Relaxed structures from a DFT study of N on Zr's site in free-standing monolayer ZrNCl (β)

They can include metastable forms and reference structures, such as a clean host or a free molecule. Learned potentials proposed many of the starting structures, and made any amorphous part.

A slab (Cl54N55Zr53, net moment 1 μB), relaxed in r2SCAN+rVV10:
162
Lattice="16.2167 9.3627 0 -16.2167 9.3627 0 0 0 22" pbc="T T F"
Cl 0.02 2.22 7.734
Cl 14.283 8.251 7.729
Cl -3.65 2.116 7.834
Cl -14.371 8.315 7.843
Cl 3.575 2.105 7.882
Cl -5.358 5.147 7.939
Cl -8.967 5.182 7.894
Cl 1.778 5.214 7.898
Cl 5.385 5.21 7.881
Cl 8.984 5.208 7.875
Cl -10.811 8.327 7.886
Cl -7.199 8.287 7.888
Cl -3.6 8.278 7.893
Cl -0.012 8.322 7.879
Cl 3.611 8.343 7.876
Cl 7.238 8.343 7.893
Cl -9.04 11.433 7.879
Cl -5.425 11.419 7.872
Cl -1.817 11.448 7.876
Cl 9.081 11.438 7.939
Cl 1.804 11.47 7.877
Cl 5.442 11.455 7.889
Cl -3.654 14.564 7.878
Cl -0.027 14.59 7.904
Cl 3.622 14.568 7.879
Cl -1.809 5.107 7.959
Cl 10.865 8.384 7.951
Zr 14.482 10.349 9.298
Zr 1.732 1.021 9.638
Zr -7.174 4.144 9.721
Zr 0.003 4.157 9.727
Zr 3.584 4.17 9.693
Zr 7.18 4.152 9.679
Zr -12.614 7.291 9.676
Zr -9.003 7.269 9.689
Zr -5.394 7.258 9.703
Zr -1.8 7.295 9.701
Zr 1.802 7.313 9.676
Zr 5.398 7.296 9.682
Zr 8.994 7.277 9.699
Zr 12.599 7.283 9.714
Zr -10.843 10.398 9.692
Zr -7.227 10.383 9.677
Zr -3.616 10.403 9.68
Zr -0.003 10.437 9.678
Zr 3.611 10.435 9.68
Zr 7.232 10.41 9.704
Zr -5.434 13.508 9.669
Zr -1.828 13.538 9.684
Zr 5.421 13.53 9.687
Zr 1.8 13.564 9.692
Zr -0.027 16.659 9.736
Zr -3.549 4.111 9.776
Zr 10.878 10.385 9.776
N 16.139 9.402 9.881
N 5.374 3.121 10.141
N -10.795 6.235 10.132
N 7.187 6.238 10.136
N 10.776 6.224 10.136
N 0.001 6.26 10.144
N 3.593 6.259 10.134
N -9.028 9.349 10.134
N -5.412 9.342 10.137
N -12.662 9.384 10.134
N -1.804 9.377 10.134
N 1.804 9.398 10.124
N 5.417 9.381 10.139
N -7.242 12.464 10.122
N -3.627 12.48 10.129
N -0.009 12.512 10.131
N 3.609 12.511 10.136
N -1.889 15.614 10.129
N 1.819 15.641 10.126
N -5.339 3.089 10.219
N 1.771 3.138 10.156
N -7.19 6.215 10.159
N -3.585 6.201 10.175
N 9.048 9.372 10.174
N 7.241 12.487 10.159
N -1.749 2.896 10.297
N 12.823 9.437 10.289
N 1.885 1.144 11.795
N 7.18 4.152 11.845
N -12.579 7.283 11.83
N 1.806 7.334 11.839
N 5.396 7.3 11.848
N -7.22 10.385 11.842
N -3.618 10.403 11.845
N -0.003 10.433 11.841
N 3.61 10.431 11.844
N -5.448 13.491 11.832
N -1.826 13.521 11.849
N -0.054 16.504 11.815
N -7.157 4.134 11.885
N -3.527 4.162 11.926
N 3.587 4.188 11.859
N -0.015 4.251 11.873
N -8.989 7.268 11.852
N -5.395 7.273 11.868
N -1.802 7.318 11.861
N 8.972 7.269 11.859
N 12.507 7.258 11.863
N 10.84 10.348 11.925
N -10.823 10.393 11.851
N 7.216 10.405 11.868
N 1.8 13.55 11.85
N 5.428 13.52 11.852
Zr 5.381 3.109 12.309
Zr -10.81 6.242 12.307
Zr -7.199 6.234 12.324
Zr 7.175 6.229 12.306
Zr -3.59 6.274 12.336
Zr 0.018 6.329 12.318
Zr 3.599 6.271 12.305
Zr -12.64 9.332 12.328
Zr 8.986 9.339 12.334
Zr -9.026 9.351 12.303
Zr -5.415 9.364 12.305
Zr -1.803 9.403 12.304
Zr 1.805 9.412 12.296
Zr 5.397 9.381 12.307
N 14.886 10.049 12.339
Zr -7.24 12.46 12.294
Zr -3.623 12.484 12.301
Zr -0.003 12.523 12.298
Zr 3.598 12.519 12.305
Zr 7.217 12.486 12.324
Zr -5.468 15.547 12.313
Zr -1.801 15.605 12.342
Zr 1.757 15.668 12.321
Zr -5.373 3.101 12.364
Zr -1.714 3.239 12.417
Zr 1.795 3.17 12.366
Zr 12.545 9.212 12.419
N -0.346 0.199 12.466
Cl -3.447 1.999 14.086
Cl 3.612 2.115 14.13
Cl -8.982 5.19 14.117
Cl -5.366 5.18 14.139
Cl 5.393 5.214 14.108
Cl -1.794 5.295 14.15
Cl 1.825 5.315 14.118
Cl -14.284 8.297 14.082
Cl -10.772 8.311 14.11
Cl -7.198 8.312 14.113
Cl -3.605 8.342 14.119
Cl 7.182 8.319 14.119
Cl 10.71 8.278 14.148
Cl 0.005 8.372 14.112
Cl 3.604 8.357 14.104
Cl -9.021 11.435 14.104
Cl -5.433 11.424 14.101
Cl -1.816 11.447 14.105
Cl 5.416 11.45 14.113
Cl 9.044 11.429 14.14
Cl 1.804 11.462 14.104
Cl -7.25 14.536 14.11
Cl -3.696 14.482 14.106
Cl -0.02 14.539 14.136
Cl 3.631 14.56 14.104
Cl 0.061 2.456 14.247
Cl -2.161 17.434 14.271

A slab (Cl54N55Zr53, charge +1), relaxed in r2SCAN+rVV10:
162
Lattice="16.2167 9.3627 0 -16.2167 9.3627 0 0 0 22" pbc="T T F"
Cl 14.396 8.312 7.774
Cl 12.59 11.438 7.844
Cl -0.015 14.548 7.849
Cl 0.005 2.033 7.861
Cl 3.614 2.086 7.897
Cl -1.81 5.135 7.92
Cl -5.374 5.165 7.921
Cl 1.784 5.235 7.873
Cl 5.394 5.218 7.882
Cl 8.996 5.194 7.883
Cl -10.792 8.29 7.874
Cl -7.179 8.295 7.897
Cl -3.586 8.304 7.91
Cl -0.01 8.35 7.901
Cl 7.203 8.341 7.896
Cl 10.822 8.327 7.899
Cl -14.454 8.35 7.864
Cl 3.593 8.362 7.897
Cl -9.001 11.426 7.882
Cl -5.392 11.431 7.897
Cl 9.03 11.435 7.916
Cl -1.799 11.468 7.918
Cl 1.785 11.49 7.922
Cl 5.396 11.469 7.91
Cl 7.225 14.543 7.901
Cl -3.594 14.573 7.899
Cl 3.539 14.593 7.923
Zr 14.356 10.409 9.487
Zr -0.027 16.595 9.491
Zr 1.895 1.095 9.736
Zr -3.586 4.137 9.735
Zr 0.006 4.17 9.673
Zr 3.607 4.191 9.679
Zr 7.19 4.151 9.681
Zr -12.603 7.284 9.676
Zr -8.989 7.265 9.685
Zr -5.388 7.263 9.706
Zr -1.796 7.29 9.703
Zr 1.796 7.309 9.685
Zr 5.389 7.3 9.689
Zr 8.974 7.271 9.684
Zr 12.571 7.259 9.668
Zr -10.784 10.391 9.68
Zr -7.201 10.381 9.689
Zr -3.602 10.399 9.706
Zr -0.004 10.428 9.71
Zr 3.595 10.43 9.707
Zr 7.203 10.408 9.705
Zr 10.807 10.38 9.722
Zr -5.433 13.5 9.685
Zr -1.824 13.533 9.724
Zr 5.415 13.526 9.704
Zr 9.028 13.509 9.709
Zr 1.789 13.553 9.738
N 5.397 3.116 10.131
N 1.785 3.19 10.103
N -10.799 6.239 10.137
N 7.179 6.238 10.138
N 10.779 6.224 10.13
N 0.003 6.254 10.136
N 3.59 6.267 10.139
N -12.563 9.314 10.104
N -8.995 9.339 10.139
N 16.203 9.36 10.136
N -7.225 12.462 10.138
N -1.795 2.967 10.195
N -7.184 6.217 10.156
N -3.584 6.21 10.167
N -5.392 9.345 10.157
N -1.794 9.373 10.164
N 1.791 9.396 10.157
N 5.396 9.385 10.157
N 9.009 9.355 10.159
N 12.653 9.36 10.154
N -3.61 12.489 10.161
N -0.007 12.53 10.179
N 3.585 12.518 10.169
N 7.219 12.486 10.163
N 10.846 12.455 10.176
N -1.786 15.641 10.155
N 1.67 15.691 10.202
N 15.622 9.027 11.353
N 14.689 9.861 11.73
N -0.345 17.165 11.729
N 1.976 1.142 11.76
N -0.031 4.196 11.817
N 3.606 4.18 11.842
N 7.194 4.154 11.847
N 12.53 7.236 11.824
N 8.973 7.265 11.848
N -10.794 10.397 11.843
N -5.439 13.503 11.849
N 3.621 16.602 11.82
N -3.532 4.124 11.882
N -8.984 7.259 11.852
N -5.383 7.262 11.872
N -1.796 7.297 11.866
N 1.794 7.316 11.851
N 5.388 7.296 11.856
N -7.204 10.382 11.856
N -3.603 10.407 11.872
N 3.597 10.433 11.872
N 7.21 10.402 11.871
N 10.838 10.353 11.884
N -0.006 10.453 11.874
N 5.421 13.522 11.866
N 9.049 13.495 11.872
N -1.833 13.574 11.886
N 1.807 13.604 11.886
Zr -1.684 3.108 12.325
Zr 1.808 3.094 12.31
Zr 5.386 3.11 12.3
Zr -10.782 6.237 12.313
Zr -7.185 6.223 12.324
Zr -3.577 6.227 12.331
Zr 3.589 6.248 12.314
Zr 7.169 6.229 12.311
Zr 10.73 6.196 12.312
Zr 0.009 6.268 12.312
Zr -9.011 9.347 12.314
Zr -5.403 9.349 12.326
Zr 8.995 9.344 12.327
Zr -12.634 9.383 12.311
Zr -1.798 9.38 12.331
Zr 1.796 9.391 12.325
Zr 5.394 9.372 12.326
Zr -7.238 12.458 12.312
Zr -3.627 12.482 12.328
Zr -0.008 12.534 12.332
Zr 3.605 12.514 12.333
Zr 7.225 12.478 12.33
Zr 10.851 12.453 12.329
Zr 1.854 15.711 12.329
Zr 12.597 9.238 12.369
Zr -1.919 15.656 12.371
Cl -0.011 2.144 14.017
Cl 12.782 11.319 14.024
Cl -0.024 14.777 14.024
Cl 1.848 17.646 14.016
Cl 3.621 2.092 14.117
Cl -8.984 5.188 14.117
Cl -5.359 5.157 14.12
Cl -1.777 5.187 14.104
Cl 1.79 5.23 14.095
Cl 5.393 5.206 14.106
Cl 8.977 5.184 14.111
Cl -10.792 8.299 14.096
Cl -7.194 8.302 14.114
Cl -3.591 8.32 14.122
Cl 0 8.35 14.117
Cl 3.591 8.344 14.114
Cl 7.193 8.317 14.114
Cl 10.75 8.278 14.111
Cl -9.012 11.431 14.106
Cl -5.418 11.435 14.115
Cl 9.05 11.42 14.122
Cl -1.802 11.49 14.124
Cl 1.786 11.505 14.122
Cl 5.411 11.455 14.123
Cl -3.674 14.536 14.112
Cl 3.607 14.592 14.107
Cl 14.109 8.149 14.226

A slab (Cl54N55Zr53, charge +1), relaxed in r2SCAN+rVV10:
162
Lattice="16.2167 9.3627 0 -16.2167 9.3627 0 0 0 22" pbc="T T F"
Cl 0.002 2.264 7.666
Cl -14.287 8.282 7.719
Cl 14.285 8.279 7.716
Cl -3.611 2.12 7.836
Cl 3.607 2.117 7.839
Cl -1.794 5.141 7.947
Cl 1.793 5.142 7.946
Cl -8.971 5.197 7.895
Cl -5.367 5.167 7.928
Cl 5.366 5.167 7.928
Cl 8.97 5.197 7.894
Cl -7.243 8.314 7.906
Cl -3.62 8.297 7.889
Cl 0 8.308 7.876
Cl 3.62 8.298 7.889
Cl 7.242 8.315 7.905
Cl -10.867 8.381 7.938
Cl 10.866 8.381 7.938
Cl -9.089 11.432 7.931
Cl -5.456 11.43 7.884
Cl -1.823 11.447 7.861
Cl 1.823 11.447 7.862
Cl 5.456 11.431 7.884
Cl 9.088 11.433 7.931
Cl -3.654 14.564 7.865
Cl 0 14.583 7.874
Cl 3.653 14.565 7.866
Zr -1.726 1.008 9.336
Zr 1.723 1.009 9.343
N -0.003 0.041 9.734
Zr -7.17 4.145 9.705
Zr -3.554 4.138 9.746
Zr 3.553 4.139 9.746
Zr 7.169 4.145 9.705
Zr 0 4.153 9.727
Zr -12.622 7.289 9.674
Zr -9.011 7.273 9.699
Zr -5.407 7.275 9.696
Zr -1.806 7.307 9.682
Zr 1.806 7.307 9.682
Zr 5.407 7.276 9.696
Zr 9.011 7.273 9.699
Zr 12.621 7.289 9.673
Zr -7.25 10.395 9.695
Zr -3.627 10.414 9.668
Zr 0 10.431 9.654
Zr 3.627 10.415 9.668
Zr 7.25 10.396 9.695
Zr -5.433 13.518 9.667
Zr -1.82 13.537 9.652
Zr 1.82 13.537 9.653
Zr 5.433 13.518 9.668
Zr -0.001 16.643 9.686
Zr -10.895 10.39 9.757
Zr 10.895 10.39 9.757
N 10.8 6.234 10.13
N 0 6.257 10.142
N -5.433 9.36 10.14
N -1.812 9.388 10.116
N 1.812 9.388 10.116
N 5.433 9.36 10.14
N -7.252 12.476 10.144
N -3.626 12.492 10.116
N 0 12.504 10.098
N 3.626 12.493 10.116
N 7.251 12.476 10.145
N -1.858 15.621 10.084
N 1.858 15.621 10.085
N 5.416 15.596 10.13
N -5.336 3.096 10.196
N 5.336 3.096 10.196
N -7.199 6.223 10.157
N -3.593 6.224 10.162
N 3.593 6.225 10.162
N 7.198 6.224 10.157
N -12.848 9.444 10.246
N -9.072 9.367 10.169
N 9.072 9.367 10.169
N 12.848 9.444 10.244
N -1.747 2.976 10.253
N 1.747 2.979 10.252
N -0.001 16.513 11.749
N -12.557 7.28 11.827
N -1.807 7.335 11.842
N 1.807 7.335 11.842
N 12.557 7.28 11.826
N -3.624 10.419 11.832
N 0 10.431 11.818
N 3.624 10.419 11.832
N -5.443 13.506 11.832
N -1.811 13.533 11.812
N 1.81 13.533 11.813
N 5.442 13.505 11.832
N -7.151 4.133 11.869
N 7.151 4.134 11.869
N -3.535 4.177 11.906
N 3.535 4.177 11.906
N -0.001 4.268 11.873
N -8.993 7.266 11.86
N -5.403 7.287 11.86
N 5.403 7.287 11.86
N 8.993 7.266 11.859
N -10.894 10.347 11.899
N 10.895 10.347 11.898
N -7.241 10.392 11.858
N 7.241 10.392 11.859
N -1.164 0.876 12.105
N 1.167 0.884 12.095
N 0.001 0.818 12.167
Zr -5.362 3.096 12.342
Zr 5.362 3.096 12.342
Zr -7.192 6.228 12.321
Zr 7.192 6.229 12.321
Zr -3.6 6.29 12.323
Zr 3.6 6.29 12.323
Zr 0 6.359 12.311
Zr -9.034 9.34 12.325
Zr 9.035 9.34 12.325
Zr -5.42 9.377 12.306
Zr -1.809 9.419 12.287
Zr 1.809 9.419 12.287
Zr 5.419 9.377 12.306
Zr -7.236 12.47 12.31
Zr -3.611 12.503 12.286
Zr 0 12.52 12.266
Zr 3.61 12.504 12.287
Zr 7.235 12.47 12.31
Zr -5.427 15.57 12.303
Zr -1.755 15.63 12.291
Zr 1.754 15.631 12.291
Zr 5.427 15.57 12.304
Zr -1.74 3.257 12.417
Zr 1.741 3.258 12.417
Zr -12.665 9.235 12.37
Zr 12.666 9.234 12.37
Cl -3.415 2.007 14.054
Cl 3.417 2.009 14.055
Cl -5.366 5.185 14.119
Cl 5.367 5.186 14.119
Cl -1.813 5.327 14.124
Cl 1.813 5.328 14.123
Cl -10.804 8.29 14.115
Cl -7.208 8.313 14.111
Cl 7.209 8.313 14.11
Cl 10.804 8.29 14.115
Cl -3.608 8.358 14.1
Cl 0 8.385 14.097
Cl 3.608 8.358 14.1
Cl -9.071 11.422 14.116
Cl -5.43 11.442 14.094
Cl 5.43 11.441 14.094
Cl 9.071 11.421 14.116
Cl -1.809 11.465 14.077
Cl 1.808 11.465 14.077
Cl -7.237 14.541 14.104
Cl -3.643 14.533 14.076
Cl -0.001 14.547 14.09
Cl 3.642 14.533 14.077
Cl 7.238 14.54 14.104
Cl -1.958 17.553 14.13
Cl 1.953 17.558 14.126
Cl 0.001 2.592 14.334

A slab (Cl54N55Zr53, charge +1), relaxed in r2SCAN+rVV10:
162
Lattice="16.2167 9.3627 0 -16.2167 9.3627 0 0 0 22" pbc="T T F"
Cl 3.79 2.188 7.741
Cl -0.05 2.075 7.902
Cl 1.77 17.645 7.903
Cl -3.615 2.111 8.011
Cl 1.831 5.115 8.044
Cl -8.995 5.213 8
Cl -5.403 5.221 8.001
Cl -1.777 5.236 7.984
Cl 5.382 5.178 8.048
Cl 8.968 5.178 8.018
Cl -7.231 8.339 8.017
Cl -3.612 8.342 8.001
Cl 0.018 8.33 8
Cl 3.606 8.294 8.017
Cl 7.194 8.297 8.015
Cl 10.795 8.309 7.994
Cl -10.871 8.391 8.044
Cl -9.042 11.435 8.048
Cl -5.435 11.445 8.015
Cl -1.808 11.447 8.001
Cl 1.82 11.437 8.001
Cl 5.418 11.427 8.002
Cl 9.009 11.437 8.001
Cl 0.021 14.539 8.011
Cl -3.624 14.557 7.994
Cl 3.645 14.569 7.984
Cl 14.57 8.413 8.14
Zr 2.082 1.202 9.15
Zr -1.938 1.122 9.848
Zr -7.192 4.155 9.803
Zr -3.613 4.204 9.799
Zr 0.004 4.177 9.792
Zr 7.199 4.156 9.833
Zr -12.598 7.278 9.792
Zr -8.986 7.269 9.813
Zr -5.402 7.296 9.807
Zr -1.801 7.31 9.789
Zr 1.802 7.31 9.813
Zr 5.411 7.284 9.825
Zr 8.999 7.27 9.811
Zr 12.59 7.269 9.798
Zr -7.203 10.407 9.825
Zr -3.609 10.413 9.807
Zr 0.002 10.42 9.803
Zr 3.617 10.4 9.807
Zr 7.213 10.394 9.807
Zr 10.783 10.399 9.809
Zr -5.421 13.522 9.811
Zr -1.819 13.502 9.808
Zr 1.834 13.495 9.799
Zr 5.429 13.511 9.789
Zr 0.002 16.487 9.848
Zr 3.606 4.186 9.877
Zr -10.79 10.393 9.877
N -1.778 3.208 10.217
N -10.799 6.241 10.242
N 0.005 6.254 10.242
N 12.573 9.356 10.22
N -1.828 15.574 10.219
N 1.888 15.583 10.217
N 0.226 0.131 10.321
N 1.831 2.887 10.294
N -5.393 3.126 10.256
N 5.358 3.094 10.299
N -7.195 6.241 10.263
N 3.599 6.238 10.287
N 7.193 6.22 10.284
N 10.787 6.228 10.253
N -3.597 6.27 10.254
N 9.001 9.347 10.264
N -9.016 9.361 10.287
N -5.411 9.372 10.271
N -1.8 9.385 10.253
N 1.807 9.375 10.263
N 5.41 9.354 10.271
N -12.801 9.505 10.294
N -7.233 12.483 10.283
N -3.622 12.485 10.264
N 0.01 12.492 10.256
N 3.631 12.476 10.254
N 7.227 12.475 10.254
N 0.716 0.415 11.377
N -1.914 1.146 11.87
N 0.057 4.207 11.926
N -12.545 7.309 11.926
N 12.595 7.272 11.924
N 0.034 16.496 11.869
N 7.162 4.136 11.997
N -7.192 4.157 11.97
N -3.595 4.18 11.963
N 3.545 4.171 12.007
N -8.989 7.269 11.974
N -5.398 7.288 11.975
N -1.795 7.311 11.953
N 1.8 7.307 11.974
N 5.402 7.282 11.992
N 8.994 7.27 11.976
N -10.833 10.348 12.007
N -7.209 10.4 11.992
N -3.605 10.412 11.975
N 0.004 10.42 11.969
N 3.613 10.408 11.975
N 7.214 10.398 11.976
N 10.809 10.4 11.973
N -5.424 13.518 11.976
N -1.806 13.525 11.972
N 1.822 13.522 11.963
N 5.433 13.517 11.953
N 1.324 0.765 12.279
Zr -5.383 3.109 12.426
Zr -1.801 3.105 12.436
Zr -7.181 6.226 12.436
Zr 10.818 6.246 12.43
Zr -3.592 6.251 12.43
Zr -0.012 6.295 12.418
Zr -5.392 9.367 12.443
Zr -1.8 9.39 12.428
Zr 1.802 9.395 12.436
Zr 5.415 9.373 12.443
Zr 9.025 9.355 12.441
Zr 12.664 9.363 12.438
Zr -3.603 12.501 12.441
Zr 0 12.51 12.425
Zr 3.617 12.49 12.43
Zr 7.231 12.472 12.428
Zr -1.776 15.649 12.438
Zr 1.788 15.613 12.436
Zr 5.445 15.568 12.418
Zr 5.383 3.108 12.464
Zr 1.725 3.226 12.512
Zr 7.206 6.239 12.451
Zr 3.597 6.281 12.456
Zr -12.562 9.244 12.512
Zr -8.979 9.338 12.455
Zr -7.211 12.484 12.451
Cl 3.477 2.009 14.174
Cl -3.593 2.1 14.23
Cl -8.994 5.195 14.225
Cl -5.39 5.206 14.226
Cl 1.8 5.248 14.24
Cl 5.364 5.172 14.244
Cl 8.982 5.186 14.234
Cl -1.784 5.256 14.204
Cl -10.773 8.299 14.241
Cl -7.201 8.314 14.24
Cl -3.593 8.331 14.227
Cl 0.002 8.34 14.225
Cl 3.599 8.333 14.24
Cl 7.199 8.315 14.238
Cl 10.79 8.309 14.218
Cl 14.314 8.264 14.166
Cl -9.056 11.423 14.244
Cl -5.417 11.441 14.238
Cl -1.798 11.45 14.228
Cl 5.417 11.449 14.227
Cl 9.016 11.444 14.229
Cl 1.813 11.455 14.226
Cl -3.626 14.553 14.218
Cl 0.023 14.565 14.229
Cl 3.659 14.554 14.204
Cl 0.007 2.339 14.259
Cl -14.189 8.198 14.259

A slab (Cl54N55Zr53, charge +2, net moment 1 μB), relaxed in HSE06:
162
Lattice="16.2183 9.3637 0 -16.2183 9.3637 0 0 0 22" pbc="T T F"
Cl -0.001 2.263 7.685
Cl -14.314 8.269 7.736
Cl 14.314 8.269 7.737
Cl -3.594 2.102 7.848
Cl 3.594 2.103 7.847
Cl -8.986 5.201 7.902
Cl -5.367 5.162 7.934
Cl 5.367 5.162 7.935
Cl 8.987 5.202 7.902
Cl -7.25 8.316 7.91
Cl -3.62 8.303 7.894
Cl 0 8.32 7.881
Cl 3.62 8.303 7.894
Cl 7.251 8.316 7.91
Cl -9.095 11.432 7.938
Cl -5.449 11.443 7.891
Cl 5.449 11.442 7.89
Cl 9.095 11.432 7.938
Cl -1.815 11.467 7.875
Cl 1.814 11.466 7.875
Cl -3.613 14.589 7.895
Cl 0 14.596 7.864
Cl 3.614 14.588 7.894
Cl -1.795 5.137 7.954
Cl 1.795 5.137 7.954
Cl -10.901 8.38 7.954
Cl 10.901 8.38 7.954
Zr -1.732 1.032 9.361
Zr 1.732 1.032 9.36
Zr 0 16.704 9.574
N 0 0.052 9.733
Zr -7.172 4.146 9.701
Zr -3.559 4.147 9.746
Zr 3.558 4.147 9.746
Zr 7.171 4.146 9.701
Zr 0 4.168 9.724
Zr -9.014 7.273 9.694
Zr -5.41 7.278 9.689
Zr -1.808 7.314 9.676
Zr 1.807 7.314 9.676
Zr 5.41 7.278 9.689
Zr 9.014 7.273 9.694
Zr -7.25 10.397 9.689
Zr -3.627 10.418 9.663
Zr 0 10.432 9.654
Zr 3.627 10.418 9.663
Zr 7.25 10.397 9.689
Zr -5.432 13.519 9.667
Zr -1.809 13.538 9.663
Zr 1.809 13.537 9.662
Zr 5.432 13.519 9.667
Zr -3.582 16.646 9.685
Zr 3.583 16.646 9.683
Zr -10.891 10.39 9.755
Zr 10.89 10.39 9.755
N -7.202 6.224 10.146
N 7.202 6.224 10.147
N 0 6.268 10.13
N -5.434 9.364 10.129
N -1.811 9.396 10.109
N 1.81 9.396 10.109
N 5.434 9.363 10.129
N -7.25 12.478 10.136
N -3.621 12.5 10.113
N 0 12.515 10.108
N 3.621 12.499 10.112
N 7.25 12.478 10.136
N -5.403 15.604 10.126
N -1.788 15.64 10.117
N 1.789 15.639 10.115
N 5.403 15.604 10.125
N -5.335 3.092 10.192
N 5.335 3.092 10.192
N -3.595 6.23 10.153
N 3.594 6.23 10.153
N -9.073 9.365 10.16
N 9.073 9.365 10.16
N -1.749 2.988 10.251
N 1.749 2.987 10.252
N -12.85 9.433 10.251
N 12.849 9.433 10.251
N -0.001 16.531 11.743
N -7.151 4.134 11.848
N 7.151 4.134 11.848
N -12.568 7.262 11.817
N -8.997 7.264 11.839
N -5.408 7.29 11.838
N -1.809 7.342 11.82
N 1.808 7.342 11.82
N 5.407 7.29 11.838
N 8.996 7.264 11.839
N 12.568 7.263 11.818
N -7.244 10.393 11.837
N -3.627 10.419 11.811
N 0 10.438 11.803
N 3.627 10.419 11.811
N 7.244 10.393 11.837
N -5.445 13.507 11.815
N -1.818 13.536 11.809
N 1.818 13.536 11.808
N 5.445 13.507 11.815
N -3.541 4.185 11.892
N 3.541 4.185 11.893
N 0 4.284 11.855
N -10.893 10.342 11.884
N 10.892 10.342 11.884
N -1.161 0.92 12.092
N -0.003 0.869 12.146
N 1.155 0.919 12.094
Zr -5.366 3.102 12.321
Zr 5.366 3.102 12.321
Zr -7.191 6.229 12.295
Zr 7.191 6.229 12.295
Zr -3.604 6.298 12.299
Zr 3.603 6.298 12.299
Zr 0 6.372 12.285
Zr -9.029 9.339 12.302
Zr 9.029 9.339 12.302
Zr -5.423 9.376 12.279
Zr -1.811 9.42 12.264
Zr 1.811 9.42 12.264
Zr 5.423 9.376 12.279
Zr -7.241 12.468 12.285
Zr -3.623 12.491 12.266
Zr 0 12.51 12.262
Zr 3.622 12.491 12.265
Zr 7.24 12.469 12.285
Zr -5.442 15.564 12.283
Zr -1.824 15.599 12.301
Zr 1.823 15.598 12.299
Zr 5.442 15.564 12.282
Zr -1.742 3.289 12.41
Zr 1.741 3.289 12.41
Zr -12.64 9.235 12.357
Zr 12.64 9.235 12.357
Cl -3.404 1.993 14.02
Cl 3.403 1.992 14.019
Cl -1.811 11.467 14.049
Cl 1.811 11.467 14.049
Cl -5.372 5.188 14.087
Cl 5.372 5.188 14.087
Cl -1.818 5.344 14.096
Cl 1.817 5.343 14.096
Cl -10.817 8.28 14.087
Cl -7.214 8.313 14.076
Cl 7.214 8.313 14.076
Cl 10.817 8.28 14.088
Cl -3.612 8.363 14.066
Cl 0 8.391 14.064
Cl 3.612 8.363 14.066
Cl -9.074 11.42 14.083
Cl -5.433 11.442 14.061
Cl 5.432 11.442 14.06
Cl 9.074 11.421 14.083
Cl -7.239 14.54 14.072
Cl -3.646 14.533 14.058
Cl 3.646 14.533 14.057
Cl 7.238 14.54 14.072
Cl 0 14.552 14.064
Cl -1.905 17.547 14.066
Cl 1.903 17.547 14.064
Cl -0.001 2.633 14.315
